Relaxed structures from a DFT study of one HCl molecule in amorphous SiOCN with 11% H (modelled as Si40O40N18C10H14)

They can include metastable forms, forms that only their symmetry keeps from distorting, and reference structures, such as a clean host or a free molecule. Many lattices were held, and may come from another functional. Learned potentials proposed many of the starting structures, and made any amorphous part.

A cell of the film with one added HCl (10 C, 1 Cl, 15 H, 18 N, 40 O and 40 Si atoms), relaxed in r2SCAN+rVV10:
124
Lattice="11.5978 0.2171 0.1081 0.2184 11.4868 0.0479 0.108 0.0469 11.7764" pbc="T T T"
O 9.213 3.068 0.126
Si 2.906 4.234 0.198
Si 4.696 10.027 0.158
N 6.403 10.63 0.168
Si 7.218 6.728 0.262
O 1.527 5.088 0.414
Si 4.42 6.943 0.408
O 4.805 1.883 0.687
N 8.335 5.538 0.78
O 11.545 2.381 0.915
Si 6.107 2.762 1.085
O 5.888 6.933 1.198
O 3.065 7.152 1.22
O 7.166 1.546 1.399
Si 0.541 5.557 1.634
O 4.05 9.755 1.629
Si 7.117 11.422 1.598
O 3.196 3.675 1.699
O 11.723 7.357 1.779
N 10.844 4.67 2.028
O 8.62 10.866 2.037
Si 9.178 5.1 2.198
O 5.796 3.817 2.306
Si 11.372 3.059 2.429
O 8.385 3.786 2.77
Si 2.778 6.856 2.778
O 10.834 9.443 2.868
O 6.142 11.216 2.894
Si 0.369 8.081 3.018
O 8.167 8.575 3.022
O 1.218 2.777 3.083
Si 2.416 3.897 3.095
C 1.605 5.497 3.109
Si 9.246 9.814 3.1
N 2.104 8.417 3.23
Si 3.517 9.504 3.175
O 4.64 1.921 3.334
O 9.246 6.3 3.282
O 4.246 6.401 3.286
H 2.487 0.369 3.452
O 10.347 2.413 3.523
H 5.863 9.172 3.511
Si 5.073 3.426 3.723
Si 4.856 0.438 3.883
Si 8.213 7.281 4.028
C 3.388 11.144 3.98
Si 8.881 2.949 4.087
C 5.027 8.819 4.122
N 3.585 4.032 4.339
N 6.833 6.338 4.439
Si 5.232 7.037 4.41
H 7.971 0.631 4.453
O 11.644 7.423 4.52
Si 0.782 5.75 4.709
O 9.33 10.343 4.656
C 8.122 1.548 5.017
N 6.147 3.563 5.046
H 3.079 11.025 5.026
H 5.106 9.353 5.079
N 8.742 4.217 5.288
O 11.377 4.796 5.348
O 5.525 0.718 5.352
O 8.773 7.955 5.38
Si 7.173 4.922 5.507
H 8.927 1.311 5.731
Si 6.492 1.984 5.799
Si 3.5 5.054 5.753
O 1.986 5.676 5.826
N 4.521 6.461 5.871
Si 9.329 9.367 5.963
Si 10.046 4.624 6.27
H 11.728 8.714 6.381
O 9.652 6.08 6.798
O 6.448 8.138 6.919
O 4.029 4.133 6.99
C 10.812 8.855 6.955
O 8.263 9.95 7.074
Si 5.551 6.803 7.18
N 6.134 2.331 7.448
C 6.708 5.352 7.354
O 10.138 3.485 7.455
Si 5.495 3.942 7.709
Si 10.208 7.267 7.773
H 11.005 9.571 7.766
Si 7.494 8.83 7.982
O 4.751 7.289 8.567
N 11.31 6.372 8.722
H 0.672 6.478 8.695
C 8.688 7.642 8.758
Si 6.662 1.643 8.946
Si 7.792 5.966 8.915
H 3.528 6.387 8.936
Si 9.499 3.22 8.951
O 8.093 2.424 9.101
Cl 2.462 5.613 9.113
H 11.586 2.22 9.308
O 5.162 4.142 9.276
O 7.356 11.623 9.251
N 6.56 9.262 9.377
C 9.013 4.834 9.74
H 9.744 10.636 9.742
N 10.732 2.342 9.849
O 5.359 1.702 9.914
Si 5.615 7.918 9.869
H 2.799 3.117 9.964
Si 10.579 5.774 10.15
C 6.597 6.367 10.343
Si 7.363 10.452 10.394
Si 9.198 8.254 10.514
C 9.228 10.097 10.541
Si 5.628 4.84 10.653
N 3.032 2.87 10.927
O 11.343 4.623 11.016
O 10.347 7.175 11
Si 4.211 1.57 11.06
H 2.935 11.209 11.053
N 4.675 8.444 11.184
N 3.931 11.385 11.172
Si 10.874 3.08 11.399
Si 8.319 4.289 11.399
N 6.694 3.75 11.495
N 4.286 5.383 11.547
H 9.609 10.446 11.509
O 8.099 8.164 11.755

A cell of the film with one added HCl (10 C, 1 Cl, 15 H, 18 N, 40 O and 40 Si atoms), relaxed in r2SCAN+rVV10:
124
Lattice="11.5815 -0.0167 -0.0418 -0.0167 11.3919 0.1708 -0.0417 0.1703 11.4235" pbc="T T T"
Si 0.811 3.086 0.306
Si 3.911 7.579 0.283
Si 6.077 5.611 0.438
O 5.468 7.101 0.451
N 6.772 2.422 0.745
Si 4.008 10.447 0.665
O 5.384 11.363 0.765
Si 5.281 1.574 0.961
Si 11.062 5.571 1.006
O 0.928 6.281 1.039
N 1.996 2.105 1.058
N 11.371 3.89 1.353
N 2.998 4.661 1.713
N 3.098 7.472 1.793
O 8.837 3.679 1.943
Si 7.233 3.544 2.033
N 6.417 5.076 2.017
Si 2.107 6.103 2.194
H 10.836 8.218 2.212
Cl 11.376 9.428 2.231
Si 2.87 2.971 2.312
H 9.291 6.402 2.339
N 10.314 6.427 2.308
N 3.703 10.14 2.314
H 6.192 8.213 2.417
H 10.798 0.994 2.46
Si 10.288 3.268 2.564
C 4.415 1.794 2.737
Si 3.807 8.501 2.927
N 10.468 1.671 3.151
C 5.527 7.845 3.212
Si 3.654 0.088 3.262
Si 6 6.01 3.427
O 6.935 2.973 3.509
O 1.958 3.174 3.651
O 10.47 4.267 3.826
Si 10.972 5.821 3.809
O 2.169 0.392 3.908
C 1.31 5.963 3.93
O 4.894 5.012 4.148
H 5.936 8.305 4.123
Si 5.745 2.175 4.262
N 2.868 8.466 4.324
H 7.913 7.182 4.356
O 6.443 0.744 4.594
H 8.113 5.434 4.598
C 7.391 6.255 4.609
Si 10.233 0.919 4.69
Si 1.73 4.307 4.812
O 4.331 10.748 4.758
O 8.951 11.295 4.906
O 10.219 6.472 5.072
Si 1.8 7.385 5.073
O -0.002 0.194 5.271
Si 1.597 0.14 5.418
Si 3.499 9.553 5.468
H 11.057 3.596 5.59
O 0.468 8.143 5.625
O 3.062 4.294 5.742
Si 4.641 4.544 5.699
Si 7.503 11.355 5.689
O 9.807 1.958 5.861
N 5.472 2.968 5.855
N 7.183 9.704 5.924
C 0.449 3.846 6.033
H 6.195 9.456 6.026
O 2.17 10.129 6.18
Si 10.741 7.46 6.266
H 0.866 2.905 6.428
Si 6.805 6.243 6.366
O 4.571 8.735 6.356
O 2.602 6.98 6.455
O 2.217 1.114 6.58
N 5.1 5.984 6.622
O 9.621 8.581 6.578
O 7.399 4.816 6.831
Si 4.081 7.313 7.078
Si 8.109 8.859 7.085
C 7.493 0.851 7.217
O 7.311 7.458 7.315
Si 9.225 1.708 7.36
Si 5.961 2.085 7.392
Si 0.302 4.786 7.597
C 11.08 6.42 7.734
O 4.576 1.325 7.816
O 8.981 3.179 7.9
Si 3.013 0.851 8.011
O 1.845 4.93 8.096
Si 7.791 4.184 8.239
H 10.103 6.264 8.205
O 10.499 1.187 8.342
H 0.116 6.982 8.504
O 8.218 9.73 8.468
O 11.369 3.655 8.669
N 4.093 7.966 8.656
O 3.209 10.688 8.692
O 3.907 3.852 8.815
Si 7.241 11.006 8.856
C 6.521 3.098 9.049
O 8.528 5.395 9.024
Si 2.309 3.753 9.089
O 5.754 10.314 9.062
C 1.954 1.885 9.194
Si 0.039 2.122 9.188
H 3.691 7.325 9.343
Si 4.291 9.581 9.284
Si 4.997 3.514 9.968
H 8.99 0.414 10.18
C 7.894 0.524 10.238
Si 7.524 2.353 10.559
Si 8.795 5.078 10.576
O 8.768 3.442 10.707
N 1.885 4.218 10.701
O 11.405 2.238 10.77
O 3.045 6.625 10.868
Si 2.702 1.651 10.978
N 4.313 2.261 10.987
N 4.891 4.835 11.03
N 4.035 9.294 11.01
O 10.153 5.799 11.066
O 7.519 5.774 11.244
H 7.571 11.361 11.305
Si 3.19 5.076 11.429
O 2.754 11.467 11.447

A cell of the film with one added HCl (10 C, 1 Cl, 15 H, 18 N, 40 O and 40 Si atoms), relaxed in r2SCAN+rVV10:
124
Lattice="11.5815 -0.0167 -0.0418 -0.0167 11.3919 0.1708 -0.0417 0.1703 11.4235" pbc="T T T"
Si 0.793 3.087 0.301
Si 3.893 7.579 0.278
Si 6.06 5.611 0.433
O 5.45 7.1 0.446
N 6.753 2.422 0.741
Si 3.991 10.447 0.66
O 5.366 11.362 0.761
Si 5.262 1.574 0.957
Si 11.044 5.571 1.002
O 0.911 6.281 1.033
N 1.977 2.106 1.054
N 11.354 3.891 1.349
N 2.98 4.662 1.708
N 3.081 7.471 1.788
O 8.819 3.674 1.941
Si 7.215 3.543 2.029
N 6.4 5.075 2.012
Si 2.089 6.103 2.189
H 10.845 8.215 2.223
Si 2.852 2.971 2.307
H 9.275 6.409 2.334
N 10.297 6.429 2.302
Cl 11.411 9.411 2.277
N 3.685 10.14 2.31
H 6.174 8.212 2.411
H 10.83 1.006 2.469
Si 10.272 3.269 2.562
C 4.396 1.793 2.733
Si 3.79 8.501 2.922
N 10.461 1.673 3.151
C 5.509 7.845 3.207
Si 3.635 0.087 3.257
Si 5.982 6.01 3.422
O 6.916 2.973 3.506
O 1.94 3.175 3.646
O 10.448 4.271 3.822
Si 10.954 5.824 3.804
O 2.15 0.391 3.903
C 1.292 5.964 3.925
O 4.876 5.013 4.143
H 5.92 8.305 4.117
Si 5.726 2.174 4.258
N 2.853 8.465 4.321
H 7.895 7.183 4.351
O 6.424 0.744 4.59
H 8.096 5.434 4.591
C 7.373 6.255 4.604
Si 10.217 0.919 4.687
Si 1.712 4.308 4.807
O 4.313 10.748 4.753
O 8.933 11.298 4.9
O 10.201 6.478 5.065
Si 1.783 7.385 5.069
O -0.019 0.191 5.268
Si 1.58 0.138 5.415
Si 3.483 9.552 5.464
H 11.04 3.597 5.583
O 0.454 8.143 5.625
O 3.045 4.294 5.737
Si 4.624 4.545 5.695
Si 7.485 11.355 5.684
O 9.791 1.958 5.857
N 5.453 2.968 5.851
N 7.167 9.705 5.919
C 0.431 3.846 6.027
H 6.18 9.456 6.021
O 2.156 10.128 6.177
Si 10.724 7.462 6.262
H 0.847 2.904 6.421
Si 6.79 6.242 6.361
O 2.587 6.98 6.45
O 4.556 8.735 6.351
O 2.199 1.114 6.576
N 5.084 5.983 6.619
O 9.606 8.584 6.575
O 7.384 4.815 6.825
Si 4.065 7.313 7.073
Si 8.093 8.859 7.081
C 7.475 0.851 7.212
O 7.297 7.458 7.309
Si 9.208 1.707 7.356
Si 5.943 2.085 7.388
Si 0.283 4.786 7.591
C 11.058 6.418 7.728
O 4.558 1.325 7.811
O 8.963 3.178 7.897
Si 2.995 0.852 8.007
O 1.826 4.931 8.091
Si 7.773 4.183 8.234
H 10.079 6.258 8.193
O 10.482 1.186 8.338
H 0.089 6.978 8.503
O 8.199 9.73 8.465
O 11.352 3.654 8.664
N 4.076 7.966 8.651
O 3.191 10.688 8.688
O 3.888 3.852 8.81
Si 7.223 11.006 8.852
C 6.502 3.098 9.044
O 8.508 5.395 9.02
Si 2.29 3.753 9.084
O 5.736 10.314 9.057
C 1.936 1.885 9.19
Si 0.021 2.122 9.183
H 3.672 7.326 9.338
Si 4.274 9.581 9.279
Si 4.978 3.514 9.963
H 8.975 0.427 10.156
C 7.879 0.526 10.231
Si 7.505 2.354 10.555
Si 8.777 5.078 10.572
O 8.748 3.443 10.703
N 1.867 4.218 10.696
O 11.387 2.24 10.765
O 3.027 6.625 10.863
Si 2.683 1.651 10.973
N 4.295 2.261 10.983
N 4.873 4.835 11.025
N 4.018 9.294 11.005
O 10.135 5.798 11.061
O 7.502 5.776 11.24
H 7.576 11.36 11.302
Si 3.173 5.076 11.424
O 2.736 11.467 11.443

A cell of the film with one added HCl (10 C, 1 Cl, 15 H, 18 N, 40 O and 40 Si atoms), relaxed in r2SCAN+rVV10:
124
Lattice="11.5815 -0.0167 -0.0418 -0.0167 11.3919 0.1708 -0.0417 0.1703 11.4235" pbc="T T T"
Si 0.804 3.092 0.305
Si 3.904 7.579 0.277
Si 6.073 5.609 0.433
O 5.46 7.099 0.446
N 6.771 2.424 0.74
Si 4.017 10.447 0.663
O 5.384 11.364 0.757
Si 5.282 1.578 0.958
Si 11.048 5.586 1.01
O 0.928 6.274 1.024
N 1.992 2.107 1.055
H 1.104 10.753 1.129
N 11.369 3.895 1.347
Cl 0.042 10.208 1.63
N 2.996 4.664 1.709
N 3.085 7.477 1.784
O 8.837 3.671 1.939
Si 7.236 3.545 2.029
N 6.416 5.076 2.01
Si 2.092 6.102 2.187
Si 2.867 2.975 2.31
H 9.281 6.447 2.322
N 10.3 6.402 2.308
N 3.699 10.141 2.309
H 6.184 8.209 2.413
H 10.825 0.994 2.462
Si 10.291 3.272 2.562
C 4.415 1.795 2.731
Si 3.801 8.498 2.922
N 10.474 1.673 3.145
C 5.518 7.842 3.208
Si 3.66 0.091 3.262
Si 5.996 6.007 3.422
O 6.933 2.976 3.506
O 1.956 3.173 3.649
O 10.475 4.255 3.835
Si 10.95 5.823 3.795
O 2.176 0.396 3.905
C 1.3 5.962 3.923
O 4.891 5.008 4.142
H 5.928 8.301 4.118
Si 5.745 2.178 4.259
N 2.852 8.472 4.313
H 7.907 7.181 4.351
O 6.442 0.746 4.588
H 8.107 5.434 4.595
C 7.384 6.255 4.605
Si 10.235 0.927 4.68
Si 1.721 4.311 4.807
O 4.334 10.742 4.752
O 8.953 11.299 4.897
O 10.211 6.458 5.078
Si 1.787 7.383 5.061
O -0.002 0.193 5.26
Si 1.596 0.144 5.413
Si 3.492 9.552 5.461
H 11.056 3.599 5.595
O 0.454 8.149 5.603
O 3.056 4.295 5.736
Si 4.634 4.543 5.694
Si 7.505 11.357 5.682
O 9.809 1.958 5.857
N 5.467 2.968 5.85
N 7.181 9.707 5.916
C 0.448 3.848 6.035
H 6.193 9.461 6.014
O 2.169 10.133 6.176
Si 10.735 7.457 6.258
O 4.564 8.731 6.345
H 0.868 2.909 6.431
Si 6.797 6.244 6.362
O 2.591 6.986 6.446
O 2.215 1.117 6.576
N 5.091 5.984 6.617
O 9.615 8.578 6.571
O 7.39 4.817 6.829
Si 4.071 7.313 7.069
Si 8.104 8.858 7.079
C 7.492 0.853 7.211
O 7.301 7.461 7.31
Si 9.225 1.71 7.355
Si 5.961 2.086 7.387
Si 0.304 4.793 7.595
C 11.088 6.43 7.732
O 4.576 1.322 7.809
O 8.98 3.182 7.892
Si 3.012 0.855 8.005
O 1.847 4.935 8.095
Si 7.791 4.186 8.234
H 10.114 6.278 8.211
O 10.499 1.191 8.337
H 0.13 6.994 8.495
O 8.214 9.73 8.462
N 4.084 7.969 8.648
O 11.372 3.66 8.669
O 3.204 10.693 8.697
O 3.906 3.847 8.808
Si 7.24 11.007 8.85
C 6.52 3.098 9.043
O 8.528 5.397 9.017
Si 2.308 3.753 9.084
O 5.751 10.314 9.056
C 1.953 1.884 9.191
Si 0.037 2.126 9.184
H 3.682 7.329 9.336
Si 4.289 9.582 9.275
Si 4.996 3.513 9.961
H 8.991 0.421 10.162
C 7.896 0.526 10.23
Si 7.525 2.355 10.554
Si 8.795 5.082 10.571
O 8.766 3.444 10.7
N 1.889 4.211 10.697
O 11.408 2.236 10.766
O 3.043 6.625 10.859
Si 2.7 1.663 10.973
N 4.314 2.252 10.979
N 4.885 4.831 11.027
N 4.028 9.298 11.004
O 10.15 5.801 11.059
O 7.511 5.772 11.232
H 7.587 11.36 11.3
Si 3.186 5.077 11.426
O 2.731 11.47 11.479

A cell of the film with one added HCl (10 C, 1 Cl, 15 H, 18 N, 40 O and 40 Si atoms), relaxed in r2SCAN+rVV10:
124
Lattice="11.5815 -0.0167 -0.0418 -0.0167 11.3919 0.1708 -0.0417 0.1703 11.4235" pbc="T T T"
Si 0.798 3.096 0.306
Si 3.9 7.571 0.281
Si 6.075 5.601 0.439
O 5.451 7.087 0.466
N 6.752 2.41 0.741
Si 3.996 10.439 0.663
O 5.369 11.354 0.761
Si 5.264 1.565 0.958
Si 11.043 5.574 1.005
O 0.925 6.271 0.997
N 1.972 2.102 1.063
N 11.365 3.898 1.363
N 2.986 4.66 1.709
N 3.068 7.474 1.782
Si 7.228 3.516 2.037
O 8.833 3.55 1.964
N 6.419 5.048 2.009
Si 2.077 6.098 2.182
H 9.943 7.306 2.185
Si 2.858 2.972 2.31
N 10.248 6.341 2.305
Cl 8.818 9.584 2.312
N 3.688 10.13 2.312
H 6.186 8.197 2.431
Si 10.3 3.256 2.575
H 11.305 1.16 2.665
C 4.394 1.783 2.737
Si 3.797 8.486 2.921
N 10.585 1.67 3.184
C 5.508 7.819 3.209
Si 3.637 0.078 3.259
Si 6 5.987 3.417
O 6.911 2.958 3.515
H 8.83 10.209 3.468
O 1.945 3.168 3.648
O 10.463 4.271 3.823
Si 10.921 5.835 3.791
O 2.146 0.371 3.91
C 1.291 5.96 3.927
O 4.891 4.988 4.14
H 5.91 8.269 4.128
Si 5.718 2.168 4.266
H 7.905 7.157 4.317
N 2.849 8.466 4.316
O 6.424 0.737 4.6
H 8.105 5.419 4.578
C 7.383 6.239 4.601
Si 10.259 0.921 4.697
Si 1.712 4.31 4.804
O 4.317 10.744 4.755
O 8.935 11.315 4.861
O 10.197 6.498 5.066
Si 1.791 7.373 5.066
O -0.012 0.139 5.28
Si 1.594 0.117 5.431
Si 3.497 9.539 5.463
H 11.045 3.595 5.582
O 0.463 8.149 5.613
O 3.048 4.293 5.735
Si 4.627 4.538 5.694
Si 7.485 11.364 5.7
O 9.801 1.926 5.876
N 5.451 2.957 5.859
N 7.199 9.705 5.908
C 0.437 3.838 6.027
H 6.212 9.44 5.978
O 2.178 10.113 6.193
Si 10.738 7.465 6.262
O 4.578 8.721 6.339
H 0.854 2.898 6.423
Si 6.802 6.233 6.353
O 2.596 6.981 6.451
O 2.199 1.102 6.586
N 5.094 5.976 6.615
O 9.628 8.597 6.584
O 7.386 4.804 6.827
Si 4.078 7.306 7.07
Si 8.108 8.852 7.084
C 7.483 0.846 7.222
O 7.311 7.452 7.301
Si 9.213 1.697 7.378
Si 5.943 2.084 7.397
Si 0.292 4.78 7.589
C 11.072 6.416 7.725
O 4.562 1.315 7.819
O 8.967 3.171 7.899
Si 2.999 0.844 8.018
O 1.833 4.922 8.092
Si 7.778 4.179 8.238
H 10.09 6.255 8.184
O 10.486 1.179 8.356
H 0.098 6.971 8.507
O 8.203 9.723 8.468
N 4.088 7.963 8.647
O 11.355 3.65 8.662
O 3.195 10.681 8.699
O 3.895 3.842 8.814
Si 7.229 10.999 8.863
C 6.507 3.09 9.047
O 8.521 5.391 9.014
Si 2.298 3.747 9.087
O 5.741 10.31 9.06
C 1.938 1.879 9.197
Si 0.026 2.123 9.192
H 3.685 7.321 9.334
Si 4.281 9.574 9.283
Si 4.984 3.507 9.97
H 8.98 0.416 10.173
C 7.885 0.521 10.237
Si 7.512 2.35 10.563
Si 8.786 5.086 10.571
O 8.745 3.449 10.709
N 1.879 4.212 10.699
O 11.391 2.25 10.772
O 3.043 6.619 10.855
Si 2.682 1.646 10.982
N 4.292 2.256 10.989
N 4.883 4.829 11.029
O 10.158 5.791 11.043
N 4.025 9.287 11.007
O 7.506 5.788 11.223
H 7.575 11.361 11.311
Si 3.183 5.074 11.426
O 2.735 11.461 11.455

A cell of the film with one added HCl (10 C, 1 Cl, 15 H, 18 N, 40 O and 40 Si atoms), relaxed in r2SCAN+rVV10:
124
Lattice="11.5815 -0.0167 -0.0418 -0.0167 11.3919 0.1708 -0.0417 0.1703 11.4235" pbc="T T T"
Si 0.781 3.092 0.246
Si 3.883 7.574 0.224
Si 6.056 5.606 0.382
O 5.438 7.094 0.403
Si 3.985 10.447 0.606
N 6.743 2.417 0.687
O 5.359 11.36 0.707
Si 5.253 1.572 0.903
Si 11.032 5.587 0.946
N 1.963 2.103 1.001
O 0.913 6.27 0.962
N 11.349 3.897 1.294
N 2.979 4.661 1.652
N 3.063 7.475 1.73
O 8.815 3.628 1.902
Si 7.212 3.531 1.98
N 6.399 5.066 1.959
Si 2.073 6.098 2.129
N 10.284 6.414 2.236
H 9.265 6.469 2.247
Si 2.843 2.973 2.251
N 3.671 10.137 2.253
H 6.164 8.209 2.367
H 11.132 1.111 2.524
Si 10.281 3.277 2.515
C 4.382 1.79 2.679
Si 3.778 8.496 2.866
N 10.525 1.685 3.113
Si 3.622 0.086 3.202
C 5.495 7.837 3.157
Si 5.977 6.001 3.368
O 6.899 2.966 3.456
O 1.931 3.173 3.588
Si 10.925 5.842 3.731
O 2.132 0.379 3.849
O 10.437 4.279 3.777
C 1.278 5.964 3.865
O 4.872 5.003 4.09
H 5.901 8.293 4.071
Si 5.709 2.17 4.208
H 7.884 7.182 4.296
N 2.829 8.472 4.259
O 6.404 0.739 4.542
H 8.09 5.436 4.54
Si 10.219 0.929 4.634
C 7.363 6.254 4.551
Si 1.696 4.31 4.747
O 4.299 10.747 4.697
O 8.922 11.321 4.825
O 10.186 6.491 5.005
Si 1.768 7.38 5.01
O 11.551 0.157 5.176
Si 1.57 0.133 5.367
Si 3.472 9.549 5.406
H 11.031 3.597 5.525
Si 4.61 4.542 5.641
O 0.443 8.15 5.561
Si 7.481 11.36 5.626
O 3.031 4.297 5.676
O 9.785 1.96 5.806
N 5.436 2.962 5.801
N 7.168 9.708 5.862
C 0.423 3.841 5.97
H 6.18 9.459 5.954
O 2.152 10.127 6.134
Si 10.715 7.462 6.207
Si 6.778 6.242 6.307
O 4.547 8.73 6.288
H 0.84 2.899 6.363
O 2.576 6.982 6.392
O 2.194 1.113 6.52
O 9.598 8.586 6.522
N 5.072 5.982 6.563
O 7.364 4.811 6.771
Si 4.054 7.311 7.013
Si 8.087 8.858 7.028
C 7.47 0.854 7.156
Si 9.199 1.714 7.303
Si 5.936 2.082 7.334
O 7.284 7.458 7.256
Si 0.275 4.782 7.531
C 11.041 6.405 7.664
O 4.555 1.305 7.758
O 8.954 3.185 7.842
Si 2.989 0.864 7.952
O 1.819 4.931 8.034
H 10.051 6.235 8.104
Si 7.758 4.184 8.18
O 10.466 1.192 8.282
O 8.187 9.727 8.413
H 0.043 6.969 8.46
O 11.352 3.649 8.607
N 4.063 7.97 8.592
O 3.167 10.685 8.655
O 3.878 3.842 8.754
Si 7.222 11.01 8.795
C 6.491 3.092 8.988
Si 2.279 3.753 9.027
O 8.484 5.4 8.964
O 5.726 10.324 8.995
C 1.927 1.882 9.136
Si 0.01 2.115 9.13
Si 4.284 9.574 9.229
H 1.482 10.041 9.249
H 3.654 7.333 9.279
Cl 0.283 9.65 9.561
Si 4.968 3.511 9.908
H 8.97 0.423 10.104
C 7.875 0.526 10.176
Si 7.498 2.353 10.502
Si 8.769 5.085 10.515
O 8.733 3.449 10.648
N 1.865 4.212 10.641
O 11.379 2.241 10.71
O 3.025 6.623 10.802
Si 2.672 1.652 10.922
N 4.284 2.26 10.932
N 4.015 9.292 10.95
N 4.869 4.834 10.968
O 10.134 5.791 10.993
O 7.498 5.787 11.188
H 7.567 11.359 11.245
Si 3.167 5.075 11.368
O 2.731 11.464 11.383

A cell of the film with one added HCl (10 C, 1 Cl, 15 H, 18 N, 40 O and 40 Si atoms), relaxed in r2SCAN+rVV10:
124
Lattice="11.5815 -0.0167 -0.0418 -0.0167 11.3919 0.1708 -0.0417 0.1703 11.4235" pbc="T T T"
Si 3.904 7.582 0.325
Si 0.805 3.092 0.351
Si 6.075 5.612 0.48
O 5.46 7.101 0.498
Si 4.001 10.452 0.707
N 6.766 2.425 0.786
O 5.377 11.365 0.809
Si 5.276 1.578 1.003
N 1.992 2.109 1.101
Si 11.044 5.58 1.056
O 0.919 6.278 1.072
N 11.37 3.893 1.397
N 2.993 4.668 1.757
N 3.082 7.479 1.831
O 8.836 3.652 1.99
Si 7.234 3.544 2.077
N 6.423 5.08 2.058
Si 2.088 6.106 2.23
Si 2.863 2.977 2.354
H 9.267 6.439 2.362
N 10.285 6.381 2.353
N 3.691 10.146 2.356
H 10.904 1.005 2.54
H 6.179 8.217 2.462
Si 10.294 3.267 2.611
Cl 11.382 9.719 2.615
C 4.409 1.799 2.779
Si 3.795 8.506 2.964
N 10.493 1.671 3.198
Si 3.648 0.095 3.304
C 5.512 7.846 3.254
Si 5.993 6.011 3.467
O 6.925 2.979 3.553
O 1.951 3.177 3.693
Si 10.939 5.814 3.839
O 10.469 4.246 3.888
H 11.465 9.357 3.852
O 2.17 0.411 3.962
C 1.291 5.963 3.968
O 4.889 5.01 4.186
H 5.919 8.305 4.166
Si 5.735 2.18 4.304
H 7.9 7.189 4.399
N 2.847 8.473 4.359
O 6.434 0.75 4.635
H 8.099 5.442 4.648
Si 10.234 0.924 4.73
C 7.376 6.263 4.655
O 4.323 10.746 4.797
Si 1.715 4.311 4.85
O 8.949 11.3 4.948
O 10.204 6.456 5.122
Si 1.784 7.381 5.1
O -0.006 0.184 5.321
Si 1.596 0.156 5.468
Si 3.484 9.556 5.506
H 11.053 3.594 5.649
O 0.431 8.168 5.607
Si 4.628 4.548 5.738
Si 7.497 11.363 5.729
O 3.049 4.306 5.779
O 9.809 1.958 5.903
N 5.458 2.971 5.897
N 7.172 9.713 5.962
C 0.446 3.85 6.083
H 6.184 9.467 6.059
O 2.157 10.135 6.219
Si 10.725 7.459 6.297
Si 6.782 6.254 6.409
O 4.552 8.735 6.393
H 0.871 2.915 6.484
O 2.564 7.002 6.5
O 2.214 1.123 6.63
O 9.606 8.581 6.607
N 5.075 5.994 6.658
O 7.37 4.827 6.879
Si 4.054 7.319 7.118
Si 8.095 8.864 7.123
C 7.486 0.858 7.257
Si 9.219 1.716 7.4
Si 5.955 2.093 7.435
O 7.292 7.468 7.359
Si 0.304 4.797 7.641
C 11.1 6.444 7.772
O 4.572 1.328 7.863
O 8.973 3.192 7.923
Si 3.009 0.86 8.06
O 1.846 4.938 8.143
Si 7.784 4.193 8.279
H 10.13 6.302 8.262
O 10.49 1.2 8.387
H 0.153 7.01 8.523
O 8.214 9.737 8.505
O 11.362 3.67 8.715
N 4.073 7.972 8.695
O 3.201 10.693 8.735
O 3.905 3.855 8.857
Si 7.233 11.011 8.895
C 6.517 3.104 9.091
Si 2.308 3.758 9.134
O 8.533 5.401 9.058
O 5.747 10.313 9.098
C 1.947 1.893 9.238
Si 0.032 2.135 9.231
Si 4.283 9.585 9.325
H 3.675 7.331 9.386
Si 4.993 3.518 10.012
H 8.983 0.428 10.202
C 7.888 0.528 10.276
Si 7.519 2.358 10.601
Si 8.794 5.082 10.612
O 8.762 3.445 10.742
N 1.884 4.219 10.745
O 11.401 2.243 10.813
O 3.041 6.627 10.908
Si 2.695 1.657 11.022
N 4.309 2.262 11.028
N 4.885 4.837 11.076
O 10.151 5.797 11.101
N 4.03 9.298 11.052
O 7.511 5.774 11.273
H 7.581 11.362 11.346
Si 3.185 5.08 11.474
O 2.745 11.47 11.487
